Relaxed crystal structures

CeBiOS2 (P4/nmm), relaxed in r2SCAN+rVV10:
{"group": "P4/nmm", "origin": 2, "cell": {"a": 3.995, "c": 13.595}, "sites": [["Ce", "2c", 0.25, 0.25, 0.091], ["Bi", "2c", 0.25, 0.25, 0.6254], ["O", "2a", 0.75, 0.25, 0], ["S", "2c", 0.25, 0.25, 0.3855], ["S", "2c", 0.25, 0.25, 0.813]]}

Bi2S3 (P-3c1), relaxed in r2SCAN+rVV10:
{"group": "P-3c1", "cell": {"a": 10.603, "c": 19.634}, "sites": [["Bi", "4d", "1/3", "2/3", 0.0963], ["Bi", "12g", 0.1909, 0.2393, 0.0945], ["Bi", "12g", 0.4768, 0.0959, 0.0956], ["S", "2b", 0, 0, 0], ["S", "12g", 0.1421, 0.4287, -0.0008], ["S", "4d", "2/3", "1/3", 0.1694], ["S", "12g", 0.8121, 0.7611, 0.1671], ["S", "12g", 0.5228, 0.9032, 0.1691]]}

Ce2O2S (P-3m1), relaxed in r2SCAN+rVV10:
{"group": "P-3m1", "cell": {"a": 3.978, "c": 6.859}, "sites": [["Ce", "2d", "1/3", "2/3", 0.2812], ["O", "2d", "1/3", "2/3", 0.6289], ["S", "1a", 0, 0, 0]]}

CeBiOS2 (R-3m), relaxed in r2SCAN+rVV10:
{"group": "R-3m", "cell": {"a": 3.996, "c": 48.887}, "sites": [["Ce", "6c", 0, 0, 0.3028], ["Bi", "6c", 0, 0, 0.4419], ["O", "6c", 0, 0, 0.3514], ["S", "6c", 0, 0, 0.0697], ["S", "6c", 0, 0, 0.1954]]}
